Relaxed point defects in CaSnGeO5 (C2/c)

Each is one defect in a periodic cell, named by the atoms that it adds and removes. Nearby atoms may have rearranged, and its site needn't be the most stable one. Unless it was free, the lattice is the bulk crystal's, which may come from another functional.

Ge in place of one O atom (Ca10Ge11O49Sn10, charge -1, atomic moments summing to 0.5 μB), loosely relaxed in r2SCAN:
80
Lattice="6.288 4.5484 -6.664 7.2892 4.5484 6.6601 10.1829 -4.5484 -0.0029" pbc="T T T"
O 13.515 1.898 -5.913
Ge 12.348 2.905 -5.026
O 8.97 3.762 -5.009
Ca 15.667 1.526 -4.85
O 11.176 1.904 -4.175
O 17.96 1.832 -4.117
O 13.095 4.12 -3.994
O 6.255 3.941 -3.762
Sn 11.635 0.032 -3.356
Sn 8.256 4.517 -3.337
Sn 15.01 4.563 -3.325
O 13.601 0.658 -3.084
O 6.808 0.444 -2.879
O 10.213 5.005 -2.756
O 8.657 2.578 -2.618
O 15.45 2.677 -2.615
O 12.108 -1.838 -2.499
Ca 14.432 -1.521 -2.03
Ge 14.141 1.761 -1.753
O 17.775 0.744 -1.658
O 4.108 0.782 -1.714
Ge 7.508 1.583 -1.718
Ge 10.956 -2.876 -1.64
O 10.948 0.777 -1.645
Ca 17.62 2.985 -1.589
O 14.392 5.361 -1.623
Ge 10.882 6.192 -1.632
Ca 10.696 3.035 -1.444
O 12.937 3.027 -1.316
O 9.73 -1.897 -0.819
O 6.343 2.558 -0.825
O 19.869 2.648 -0.784
O 8.224 0.52 -0.491
O 1.482 0.584 -0.432
O 18.348 5.07 -0.418
O 11.55 5.211 -0.302
Sn 3.419 0.024 -0.007
Sn 10.183 -0.039 -0.006
Sn 6.778 4.513 0.012
Sn 13.535 4.501 -0.032
Sn 20.354 4.535 0.014
Ge 14.532 0.603 0.177
O 5.353 -0.598 0.384
O 8.774 3.911 0.372
O 15.497 3.946 0.496
O 22.357 4.027 0.484
O 12.046 -0.607 0.622
O 10.62 1.864 0.813
O 14.036 6.406 0.782
O 3.897 1.835 0.883
O 17.502 1.921 0.85
Ca 6.188 1.484 1.461
Ca 9.569 6.033 1.458
O 12.842 3.644 1.638
Ca 16.274 6.045 1.613
Ge 12.883 7.432 1.63
Ge 12.875 -1.718 1.708
O 9.445 -0.768 1.669
Ge 9.441 2.886 1.662
Ge 16.258 2.869 1.699
O 19.691 3.726 1.675
O 6.331 3.676 1.832
Ca 12.58 1.383 2.123
O 11.722 6.421 2.515
O 8.317 1.899 2.577
O 15.221 1.951 2.813
O 10.184 4.053 2.761
O 16.994 4.087 2.776
O 13.598 -0.678 2.956
Sn 12.141 4.511 3.294
Sn 15.584 -0.049 3.366
O 10.753 0.563 3.794
O 17.522 0.488 3.935
O 12.543 2.642 4.176
O 5.806 2.645 4.252
O 14.734 0.72 4.995
Ca 14.8 2.969 5.029
Ge 11.372 1.642 5.068
Ca 7.968 3.047 5.116
O 10.208 2.67 5.891

Ge in place of one Ca atom (Ca9Ge11O50Sn10, charge +2), loosely relaxed in r2SCAN:
80
Lattice="6.288 4.5484 -6.664 7.2892 4.5484 6.6601 10.1829 -4.5484 -0.0029" pbc="T T T"
O 13.52 1.988 -5.947
O 15.201 0.042 -5.778
Ge 12.286 2.955 -4.979
O 8.888 3.783 -5.017
Ca 8.852 1.545 -4.872
Ge 5.627 3.042 -4.863
O 11.163 1.838 -4.235
O 17.904 1.875 -4.129
O 13.061 3.966 -3.779
O 6.345 3.718 -3.435
Sn 11.649 -0.001 -3.347
Sn 14.996 4.481 -3.281
Sn 8.241 4.562 -3.318
O 6.792 0.628 -2.923
O 13.572 0.587 -2.856
O 10.234 5.116 -2.923
O 12.093 -1.846 -2.485
O 8.757 2.648 -2.502
O 15.485 2.722 -2.384
Ca 14.426 -1.484 -1.753
Ca 17.731 3.006 -1.805
Ge 10.984 -2.97 -1.74
O 4.122 0.809 -1.673
O 10.931 0.777 -1.68
Ge 7.538 1.663 -1.676
O 14.28 5.336 -1.657
Ge 10.941 6.188 -1.71
O 17.812 0.785 -1.616
Ge 14.289 1.656 -1.641
Ca 10.908 3.048 -1.61
O 20 2.658 -0.776
O 9.741 -2.057 -0.681
O 6.416 2.586 -0.674
O 13.143 2.651 -0.716
O 8.262 0.391 -0.614
O 1.438 0.465 -0.552
O 18.371 5.053 -0.636
O 15.024 0.495 -0.52
O 11.581 5.063 -0.507
Sn 20.241 4.571 -0.086
Sn 3.38 0.006 -0.01
Sn 10.191 0.047 -0.019
Sn 6.798 4.554 -0.002
Sn 13.544 4.608 0.018
O 5.335 -0.485 0.508
O 8.748 4.002 0.505
O 12.05 -0.512 0.57
O 15.486 4.138 0.617
O 13.872 6.65 0.65
O 17.401 1.941 0.735
O 3.784 1.916 0.763
O 10.588 1.876 0.799
Ge 9.055 -2.703 0.909
Ca 9.504 6.065 1.491
O 9.376 -1.083 1.617
Ca 12.847 1.544 1.632
Ge 16.252 2.916 1.646
O 19.676 3.81 1.621
Ge 12.806 -1.673 1.685
Ca 6.013 1.552 1.651
Ge 9.423 2.883 1.689
O 6.065 3.789 1.666
O 12.796 3.819 1.659
O 11.638 6.534 2.44
O 8.283 1.759 2.46
O 15.066 1.898 2.518
O 13.538 -0.561 2.88
O 16.963 3.927 2.933
O 10.115 3.995 2.883
Sn 15.504 -0.005 3.314
Sn 12.082 4.607 3.306
O 10.656 0.557 3.689
O 17.471 0.566 3.746
O 5.822 2.689 4.145
O 12.567 2.668 4.06
Ca 14.84 3.092 4.63
Ge 11.365 1.669 4.895
Ca 8.071 3.014 4.924
O 14.924 0.799 5.059
O 10.255 2.655 5.845

Ge in place of one Ca atom (Ca9Ge11O50Sn10, charge +1, atomic moments summing to 0.8 μB), loosely relaxed in r2SCAN:
80
Lattice="6.288 4.5484 -6.664 7.2892 4.5484 6.6601 10.1829 -4.5484 -0.0029" pbc="T T T"
O 13.581 1.945 -5.869
Ge 12.334 2.928 -4.972
O 8.908 3.794 -5.018
Ca 8.845 1.553 -4.878
Ge 5.571 2.99 -4.943
O 11.166 1.854 -4.212
O 17.923 1.911 -4.12
O 13.05 3.976 -3.754
O 6.295 3.758 -3.547
Sn 11.632 0.002 -3.341
Sn 15.012 4.513 -3.296
Sn 8.199 4.568 -3.345
O 6.795 0.624 -2.944
O 13.565 0.59 -2.872
O 10.196 5.121 -2.907
O 12.079 -1.844 -2.466
O 8.727 2.667 -2.527
O 15.494 2.732 -2.407
Ca 14.425 -1.487 -1.809
Ca 17.754 3.023 -1.79
Ge 10.955 -2.941 -1.683
O 4.153 0.801 -1.67
O 10.917 0.784 -1.677
Ge 7.522 1.668 -1.697
Ge 14.299 1.66 -1.667
Ca 10.914 3.052 -1.657
O 14.301 5.341 -1.659
Ge 10.927 6.19 -1.705
O 17.76 0.785 -1.643
O 19.99 2.651 -0.765
O 6.398 2.603 -0.705
O 13.149 2.645 -0.737
O 9.747 -2.034 -0.632
O 8.248 0.426 -0.631
O 1.464 0.462 -0.553
O 18.429 5.057 -0.604
O 15.017 0.486 -0.547
O 11.602 5.054 -0.53
Sn 3.409 0.003 -0.009
Sn 10.174 0.047 -0.016
Sn 16.965 0.007 -0.013
Sn 13.56 4.585 0.004
Sn 20.329 4.557 -0.039
O 5.366 -0.506 0.515
O 8.735 4.024 0.506
O 12.062 -0.496 0.561
O 15.505 4.126 0.598
O 17.39 1.931 0.741
O 22.37 4.32 0.661
O 13.924 6.562 0.693
O 3.8 1.913 0.768
O 10.581 1.9 0.777
Ge 9.192 -2.741 1.125
Ca 9.459 6.069 1.549
O 9.329 -0.897 1.603
O 12.795 3.8 1.645
O 19.617 3.793 1.632
Ge 12.822 -1.656 1.668
Ca 6.017 1.548 1.67
Ca 12.83 1.537 1.65
Ge 9.423 2.898 1.679
Ge 16.247 2.916 1.652
O 6.06 3.794 1.666
O 11.622 6.483 2.446
O 8.274 1.816 2.488
O 15.058 1.899 2.507
O 13.546 -0.553 2.868
O 16.942 3.928 2.945
O 10.121 4 2.879
Sn 15.506 0.004 3.321
Sn 12.091 4.591 3.298
O 10.681 0.574 3.721
O 17.466 0.586 3.778
O 5.812 2.682 4.135
O 12.581 2.678 4.073
Ca 14.857 3.08 4.685
Ge 11.408 1.664 4.935
Ca 8.07 3.023 4.944
O 14.855 0.815 5.016
O 10.276 2.653 5.859

Sn in place of one O atom (Ca10Ge10O49Sn11, charge +2), loosely relaxed in r2SCAN:
80
Lattice="6.288 4.5484 -6.664 7.2892 4.5484 6.6601 10.1829 -4.5484 -0.0029" pbc="T T T"
O 13.47 1.951 -5.987
O 8.591 4 -5.186
Ge 12.318 2.887 -5.02
Ca 8.889 1.557 -4.939
Ca 14.892 1.441 -4.249
O 11.118 1.894 -4.182
O 13.156 3.795 -3.757
O 6.259 4.058 -3.744
Sn 11.644 0.047 -3.356
Sn 15.069 4.523 -3.327
Sn 8.3 4.601 -3.277
O 6.858 0.58 -2.92
O 10.287 5.031 -2.852
O 12.217 -1.852 -2.718
O 13.573 0.596 -2.644
O 8.702 2.683 -2.601
O 15.468 2.671 -2.359
O 4.229 0.837 -1.671
O 17.717 0.865 -1.674
Ge 7.545 1.651 -1.688
O 14.293 5.326 -1.684
Ge 10.968 6.204 -1.682
O 10.945 0.733 -1.637
Ca 10.875 3.003 -1.504
Ge 14.29 1.702 -1.433
Ca 17.615 3.109 -1.397
Ca 14.175 -1.475 -1.285
O 9.872 -1.978 -0.963
O 1.536 0.488 -0.965
O 6.396 2.674 -0.816
O 19.986 2.668 -0.797
O 8.285 0.485 -0.561
O 13.088 2.683 -0.646
O 11.629 5.12 -0.453
O 18.481 5.099 -0.512
O 15.046 0.574 -0.324
Sn 3.506 -0.002 -0.058
Sn 20.433 4.588 -0.099
Sn 10.214 -0.089 0.035
Sn 6.861 4.535 -0.003
Sn 13.592 4.602 0.03
O 8.838 3.999 0.429
O 15.59 4.048 0.485
O 22.443 4.082 0.541
O 12.12 -0.693 0.577
O 5.355 -0.441 0.593
Sn 10.662 -3.534 0.698
O 10.634 1.83 0.799
O 3.766 1.872 0.812
O 17.461 1.926 0.751
O 14.054 6.459 0.839
Ca 9.575 6.129 1.518
Ge 9.493 2.879 1.645
Ge 16.263 2.887 1.65
O 6.105 3.71 1.614
O 9.46 -0.949 1.698
Ca 12.838 1.471 1.695
O 12.864 3.767 1.675
O 19.847 3.914 1.668
Ge 12.887 7.429 1.74
Ca 6.018 1.504 1.77
Ge 12.732 -1.817 1.933
O 8.308 1.844 2.488
O 15.076 1.908 2.511
O 11.678 6.406 2.47
O 13.588 -0.505 2.844
O 10.158 3.943 2.903
O 17.007 3.926 2.882
Sn 15.516 -0.016 3.23
Sn 12.159 4.566 3.319
O 17.527 0.57 3.452
O 10.714 0.54 3.84
O 5.831 2.645 4.068
O 12.625 2.679 4.147
Ge 18.221 1.709 4.558
Ca 8.177 2.994 4.63
Ca 14.903 3.048 4.838
O 15.021 0.776 4.972
Ge 11.457 1.665 4.993
O 10.304 2.652 5.921

Sn in place of one O atom (Ca10Ge10O49Sn11, charge +4), loosely relaxed in r2SCAN:
80
Lattice="6.288 4.5484 -6.664 7.2892 4.5484 6.6601 10.1829 -4.5484 -0.0029" pbc="T T T"
O 13.494 1.858 -5.907
Ca 15.666 1.355 -5.357
Ge 12.326 2.851 -5.021
O 8.899 3.841 -5.002
O 11.165 1.896 -4.102
O 6.233 4.018 -3.911
O 13.116 3.915 -3.83
Sn 11.599 -0.011 -3.359
Sn 8.204 4.432 -3.26
Sn 15.023 4.441 -3.326
O 13.583 0.552 -2.952
O 10.123 5.065 -2.827
O 6.759 0.476 -2.734
O 12.1 -1.905 -2.578
O 8.675 2.613 -2.467
O 15.447 2.6 -2.388
Ca 14.511 -1.527 -2.223
Ge 10.956 -2.897 -1.678
O 4.04 0.836 -1.697
O 17.541 0.802 -1.703
Ge 14.166 1.604 -1.679
Ca 10.932 3.04 -1.698
O 14.414 5.282 -1.664
Ge 10.839 6.206 -1.666
Ca 7.45 -1.529 -1.606
O 11.044 0.771 -1.636
Ge 7.519 1.583 -1.603
Ca 17.372 3.057 -1.025
O 19.794 2.654 -0.868
O 9.76 -1.901 -0.803
O 6.333 2.637 -0.798
O 13.112 2.602 -0.693
O 14.771 0.271 -0.47
O 11.647 5.096 -0.549
O 8.249 0.489 -0.408
O 1.387 0.558 -0.426
O 18.324 5.158 -0.354
Sn 10.205 0.002 -0.052
Sn 3.38 0.075 0
Sn 6.847 4.458 -0.01
Sn 13.601 4.545 -0.027
Sn 20.283 4.482 0.003
O 22.279 3.886 0.354
O 5.325 -0.53 0.514
O 15.58 3.899 0.463
O 8.71 3.967 0.562
O 12.212 -0.567 0.655
O 14.103 6.439 0.706
O 10.624 1.844 0.817
Ge 14.082 -0.875 0.894
O 17.312 1.76 0.918
O 3.9 1.925 0.858
Ca 16.348 6.081 1.495
Ge 12.889 7.386 1.548
O 15.909 -0.761 1.55
O 9.753 -0.891 1.746
Ge 9.457 2.828 1.702
O 19.575 3.697 1.65
O 12.914 3.887 1.685
Ca 6.024 1.403 1.832
Ca 12.768 1.741 1.781
Ge 16.202 2.885 1.787
Ca 9.427 5.991 1.766
O 11.719 6.405 2.45
Sn 11.751 -1.413 2.565
O 13.651 -0.362 2.608
O 8.301 1.793 2.552
O 15.049 1.911 2.672
O 10.178 3.949 2.859
O 16.93 4.058 2.874
Sn 15.565 0.041 3.445
Sn 12.116 4.538 3.361
O 10.835 0.33 3.837
O 17.515 0.507 3.807
O 5.72 2.64 4.058
O 12.538 2.601 4.061
O 14.688 0.762 5.03
Ge 11.41 1.632 5.008
Ca 8.022 2.996 5.029
O 10.245 2.674 5.836

Sn in place of one O atom (Ca10Ge10O49Sn11, charge +6), loosely relaxed in r2SCAN:
80
Lattice="6.288 4.5484 -6.664 7.2892 4.5484 6.6601 10.1829 -4.5484 -0.0029" pbc="T T T"
O 13.498 1.849 -5.845
O 9.052 3.698 -5.115
Ge 12.27 2.804 -5.024
Ca 15.383 1.291 -4.625
O 11.114 1.834 -4.115
O 6.348 3.901 -3.799
O 13.039 3.8 -3.734
Sn 8.356 4.454 -3.494
Sn 11.57 -0.061 -3.341
Sn 14.924 4.428 -3.303
O 17.776 1.756 -3.207
O 13.62 0.556 -2.937
O 10.228 5.119 -2.892
O 6.822 0.567 -2.744
O 12.101 -1.917 -2.545
O 15.388 2.553 -2.343
O 8.716 2.85 -2.32
Ca 14.484 -1.548 -2.237
Ca 11.018 3.046 -1.822
O 4.161 0.843 -1.712
O 14.394 5.287 -1.658
Ge 10.93 -2.893 -1.64
O 11.079 0.79 -1.635
Ge 14.109 1.574 -1.585
Ge 7.55 1.7 -1.631
Ge 10.833 6.196 -1.589
Ca 7.411 -1.471 -1.472
Ca 17.393 3.091 -1.046
O 9.723 -1.848 -0.853
O 6.33 2.834 -0.934
O 19.776 2.602 -0.778
O 13.075 2.598 -0.632
O 1.45 0.502 -0.507
O 11.614 5.033 -0.516
O 14.735 0.245 -0.352
O 8.243 0.615 -0.402
O 18.326 5.149 -0.353
Sn 3.42 0.031 -0.099
Sn 10.154 0 -0.111
Sn 13.591 4.568 -0.025
Sn 20.325 4.483 0.058
Sn 6.778 4.331 0.271
O 15.589 3.835 0.41
O 5.377 -0.544 0.492
O 22.3 4.023 0.534
O 12.174 -0.615 0.624
O 8.685 3.942 0.611
O 14.119 6.465 0.652
O 17.288 1.686 0.777
Ge 14.021 -0.969 0.935
O 10.625 1.719 0.938
O 3.824 1.842 0.897
Ca 16.403 5.97 1.328
Ge 12.947 7.393 1.562
Ca 12.848 1.774 1.681
Ge 9.459 2.772 1.737
Ge 16.178 2.826 1.748
O 5.623 3.628 1.703
O 19.563 3.678 1.67
O 13.037 3.9 1.71
O 9.725 -0.938 1.792
Ca 9.476 5.976 1.785
Ca 5.807 1.282 2.118
O 11.749 6.397 2.419
Sn 11.643 -1.083 2.535
O 15.048 1.767 2.541
O 8.245 1.764 2.559
O 13.568 -0.443 2.66
O 10.219 3.918 2.841
O 16.923 3.969 2.836
Sn 12.175 4.548 3.335
Sn 15.532 0.038 3.556
O 17.479 0.544 3.799
O 10.833 0.286 3.859
O 12.6 2.594 4.008
O 5.732 2.677 4.223
O 14.561 0.794 5.043
Ge 11.502 1.634 4.978
Ca 8.067 3.021 5.002
O 10.288 2.651 5.734

Sn in place of one O atom (Ca10Ge10O49Sn11, charge -2), loosely relaxed in r2SCAN:
80
Lattice="6.288 4.5484 -6.664 7.2892 4.5484 6.6601 10.1829 -4.5484 -0.0029" pbc="T T T"
O 13.496 1.905 -5.925
Ge 12.329 2.898 -5.024
O 8.955 3.732 -5.022
Ca 15.653 1.543 -4.857
O 11.142 1.887 -4.207
O 17.964 1.821 -4.129
O 13.055 4.125 -3.993
O 6.254 3.945 -3.739
Sn 11.575 -0.003 -3.4
Sn 8.276 4.515 -3.356
O 13.547 0.73 -3.162
O 6.82 0.455 -2.905
O 10.242 4.992 -2.769
O 15.455 2.705 -2.654
O 8.666 2.575 -2.619
O 12.12 -1.821 -2.467
Ca 14.452 -1.489 -2.026
Ge 14.108 1.802 -1.824
O 17.843 0.748 -1.672
O 4.125 0.793 -1.702
O 10.91 0.759 -1.669
Ge 7.504 1.588 -1.729
Ca 17.699 2.985 -1.705
Ge 10.961 -2.877 -1.646
O 14.347 5.38 -1.645
Ge 10.904 6.184 -1.644
Ca 10.676 3.03 -1.425
O 12.907 3.064 -1.353
O 9.733 -1.915 -0.803
O 6.363 2.563 -0.822
O 19.898 2.637 -0.787
O 8.21 0.518 -0.505
O 18.357 5.032 -0.452
O 1.494 0.593 -0.431
O 11.552 5.207 -0.299
Sn 3.417 0.016 -0.004
Sn 10.156 -0.046 -0.014
Sn 13.541 4.495 -0.03
Sn 20.357 4.525 0.024
Sn 6.885 4.557 0.033
Sn 14.531 0.666 0.284
O 5.346 -0.605 0.377
O 8.837 3.894 0.357
O 15.493 4.084 0.507
O 22.373 4.053 0.503
O 11.936 -0.603 0.743
O 10.618 1.851 0.811
O 14.019 6.426 0.774
O 3.894 1.796 0.928
O 17.636 1.914 0.877
Ca 6.195 1.497 1.418
Ca 9.626 6.029 1.434
O 9.35 -0.752 1.641
Ge 16.155 2.74 1.553
O 12.814 3.636 1.639
Ge 12.886 7.447 1.642
Ge 12.894 -1.702 1.714
Ge 9.459 2.879 1.674
O 19.762 3.703 1.692
Ca 16.226 5.991 1.677
O 6.361 3.676 1.849
Ca 12.503 1.369 2.188
O 11.736 6.418 2.522
O 8.308 1.906 2.559
O 16.997 3.999 2.657
O 10.191 4.038 2.785
O 13.565 -0.725 3.048
O 15.295 1.979 2.963
Sn 8.686 0.03 3.33
Sn 12.15 4.513 3.306
Sn 15.594 -0.034 3.376
O 10.731 0.586 3.787
O 17.548 0.46 3.955
O 12.538 2.648 4.208
O 5.821 2.654 4.257
O 14.752 0.704 5.021
Ca 14.808 2.956 5.036
Ge 11.362 1.637 5.085
Ca 7.962 3.054 5.142
O 10.197 2.671 5.887

Sn in place of one O atom (Ca10Ge10O49Sn11, charge -4), loosely relaxed in r2SCAN:
80
Lattice="6.288 4.5484 -6.664 7.2892 4.5484 6.6601 10.1829 -4.5484 -0.0029" pbc="T T T"
O 13.492 1.908 -5.928
O 8.912 3.59 -5.201
Ge 12.316 2.894 -5.063
Ca 15.639 1.57 -4.652
Ca 8.722 1.474 -4.65
O 11.171 1.867 -4.18
O 6.371 3.778 -3.764
O 13.044 3.965 -3.845
Sn 8.394 4.539 -3.556
O 10.543 4.957 -3.386
Sn 11.711 0.017 -3.245
O 6.864 0.64 -3.027
O 13.689 0.513 -2.799
O 15.419 2.82 -2.731
O 12.078 -1.941 -2.554
O 8.798 2.596 -2.568
Ca 11.185 3.056 -2.104
Ge 10.884 -2.941 -1.689
Ca 14.327 -1.558 -1.662
O 4.22 0.759 -1.716
Ge 7.52 1.7 -1.731
Ge 10.724 6.095 -1.7
Ca 7.517 -1.591 -1.574
O 10.985 0.878 -1.646
Sn 18.337 1.724 -1.639
O 14.606 5.202 -1.573
Ge 14.668 1.464 -1.484
Ca 16.584 3.834 -1.007
O 9.733 -1.889 -0.886
O 11.691 4.813 -0.862
O 6.333 2.617 -0.831
O 13.333 2.574 -0.784
O 1.49 0.403 -0.683
O 8.202 0.497 -0.625
O 18.431 5.193 -0.513
Sn 3.411 -0.054 -0.106
Sn 10.143 0.022 -0.085
Sn 13.485 4.505 -0.063
Sn 16.789 0.04 0.026
O 14.582 0.159 -0.03
O 10.609 7.052 -0.046
Sn 20.413 4.481 0.062
O 12.053 -0.543 0.347
O 5.371 -0.531 0.415
O 3.837 1.87 0.607
O 8.742 4.046 0.57
O 13.839 6.458 0.624
O 22.417 4.356 0.69
O 10.604 1.813 0.877
O 15.416 4.088 0.873
O 17.343 1.975 1.118
Ca 12.98 1.419 1.328
Ge 12.823 -1.67 1.458
O 9.333 -0.763 1.501
O 12.734 3.726 1.585
Ge 12.771 7.493 1.609
Ge 9.475 2.911 1.674
O 6.156 3.69 1.75
O 19.458 3.837 1.676
Ca 9.412 6.078 1.748
O 11.614 -2.843 1.913
Ca 5.834 1.464 1.881
Ge 16.199 2.925 2.004
O 11.649 6.462 2.536
O 8.251 1.943 2.588
O 13.541 -0.616 2.69
O 14.978 1.877 2.711
O 10.195 3.992 2.894
O 16.914 4.06 3.147
Sn 8.724 0.057 3.181
Sn 15.458 -0.102 3.333
Sn 12.169 4.572 3.258
O 10.729 0.651 3.712
O 17.406 0.509 3.822
O 12.719 2.76 4.122
O 5.734 2.597 4.17
Ge 11.529 1.72 4.866
O 14.708 0.668 4.994
Ca 8.004 2.951 4.95
O 10.279 2.682 5.661

Sn in place of one O atom (Ca10Ge10O49Sn11, charge +3, atomic moments summing to 0.8 μB), loosely relaxed in r2SCAN:
80
Lattice="6.288 4.5484 -6.664 7.2892 4.5484 6.6601 10.1829 -4.5484 -0.0029" pbc="T T T"
O 13.494 1.857 -5.93
Ca 15.642 1.378 -5.293
Ge 12.335 2.844 -5.022
O 8.862 3.768 -5.002
O 11.166 1.883 -4.118
O 6.234 4.028 -3.892
O 13.119 3.896 -3.818
Sn 11.613 -0.003 -3.35
Sn 8.235 4.419 -3.262
Sn 15.025 4.486 -3.335
O 13.588 0.593 -2.927
O 6.766 0.475 -2.755
O 10.171 5.021 -2.81
O 12.083 -1.911 -2.584
O 8.684 2.598 -2.457
O 15.49 2.665 -2.469
Ca 14.515 -1.468 -2.194
Ge 10.935 -2.905 -1.681
O 17.648 0.814 -1.705
O 4.07 0.857 -1.65
Ge 14.246 1.675 -1.7
O 14.38 5.297 -1.667
O 11.005 0.761 -1.642
Ge 7.504 1.584 -1.606
Ca 10.921 3.02 -1.645
Ge 10.83 6.192 -1.644
Ca 17.38 3.049 -1.058
O 6.32 2.677 -0.861
O 19.791 2.654 -0.861
O 9.732 -1.92 -0.81
O 13.115 2.645 -0.75
O 15.015 0.566 -0.504
O 11.626 5.111 -0.494
O 1.388 0.544 -0.445
O 8.225 0.479 -0.419
O 18.328 5.147 -0.37
Sn 10.181 -0.008 -0.046
Sn 3.375 0.058 0.03
Sn 6.828 4.492 -0.027
Sn 20.295 4.485 -0.013
Sn 13.586 4.551 -0.019
O 22.289 3.904 0.372
O 5.328 -0.544 0.519
O 15.575 3.9 0.453
O 8.706 3.995 0.56
O 12.084 -0.587 0.667
O 14.091 6.436 0.722
Ge 14.07 -1.055 0.776
O 10.604 1.87 0.796
O 17.363 1.788 0.926
O 3.743 1.734 1.189
O 5.783 3.716 1.544
Ca 16.347 6.049 1.5
Ge 12.889 7.397 1.568
O 9.683 -0.876 1.735
Ca 12.812 1.691 1.683
Ge 9.447 2.854 1.698
O 19.622 3.719 1.663
O 12.891 3.868 1.687
Ge 16.215 2.879 1.768
Ca 9.424 6.007 1.786
Ca 5.96 1.369 1.957
Sn 11.77 -1.428 2.542
O 13.667 -0.408 2.511
O 11.724 6.416 2.48
O 8.287 1.822 2.553
O 15.058 1.91 2.654
O 10.17 3.961 2.876
O 16.942 4.054 2.857
Sn 15.542 0.013 3.382
Sn 12.112 4.54 3.378
O 10.827 0.37 3.818
O 17.493 0.5 3.802
O 5.712 2.631 4.089
O 12.55 2.607 4.061
O 14.673 0.731 4.985
Ge 11.417 1.637 4.998
Ca 8.011 3.009 5.037
Ca 14.751 2.999 5.022
O 10.248 2.671 5.833

Sn in place of one O atom (Ca10Ge10O49Sn11, charge +1, atomic moments summing to 0.8 μB), loosely relaxed in r2SCAN:
80
Lattice="6.288 4.5484 -6.664 7.2892 4.5484 6.6601 10.1829 -4.5484 -0.0029" pbc="T T T"
O 13.409 1.927 -5.992
O 8.77 4.014 -5.173
Ca 8.898 1.591 -4.982
Ge 12.305 2.909 -5.023
Ca 14.894 1.362 -4.4
O 11.107 1.945 -4.168
O 13.143 3.887 -3.812
O 6.075 3.703 -3.505
Sn 11.575 0.052 -3.34
Sn 8.215 4.487 -3.157
O 6.859 0.524 -2.886
O 10.216 5.029 -2.819
O 12.138 -1.862 -2.686
O 13.537 0.604 -2.743
O 8.719 2.614 -2.57
O 15.446 2.625 -2.435
O 4.268 0.809 -1.764
Ca 14.444 -1.496 -1.725
O 10.854 0.808 -1.685
Ge 7.545 1.598 -1.661
O 14.351 5.323 -1.708
Ge 10.915 6.196 -1.669
O 17.666 0.868 -1.587
Ge 14.272 1.657 -1.497
Ca 10.894 3.035 -1.531
Ca 17.517 3.103 -1.314
O 9.812 -1.863 -0.947
O 1.607 0.58 -0.761
O 19.908 2.636 -0.797
O 6.458 2.65 -0.752
O 13.104 2.682 -0.709
O 8.265 0.482 -0.486
O 11.652 5.099 -0.494
O 18.415 5.107 -0.486
O 15.028 0.52 -0.393
Sn 3.588 0.04 -0.115
Sn 20.355 4.529 -0.062
Sn 10.234 -0.047 0.01
Sn 13.606 4.605 -0.025
Sn 6.827 4.535 0.055
O 12.259 -0.377 0.351
O 15.59 4.013 0.429
O 5.429 -0.44 0.508
O 8.819 4.033 0.48
O 4.018 1.987 0.585
O 22.259 4.04 0.627
O 10.637 1.868 0.793
O 17.411 1.92 0.844
O 14.03 6.495 0.775
Sn 11.122 -3.412 1.189
Ge 12.929 -1.624 1.505
O 12.951 3.759 1.632
O 9.535 -0.952 1.68
Ca 6.087 1.519 1.729
Ca 12.879 1.51 1.657
Ge 9.48 2.88 1.656
Ge 16.221 2.928 1.693
O 6.162 3.739 1.704
O 19.666 3.864 1.669
Ca 9.444 6.1 1.669
Ge 12.802 7.383 1.707
O 11.606 6.279 2.369
O 8.317 1.841 2.509
O 15.087 1.912 2.574
O 13.628 -0.52 2.731
O 16.923 4.071 2.84
O 10.17 3.913 2.92
Sn 8.797 -0.043 3.301
Sn 15.526 -0.013 3.302
Sn 12.177 4.504 3.257
O 17.523 0.525 3.694
O 10.724 0.482 3.838
O 5.801 2.638 4.109
O 12.619 2.626 4.089
Ge 18.216 1.711 4.778
Ca 8.155 3.018 4.766
O 14.873 0.75 4.988
Ge 11.441 1.646 4.964
Ca 14.844 3.013 4.972
O 10.32 2.688 5.866
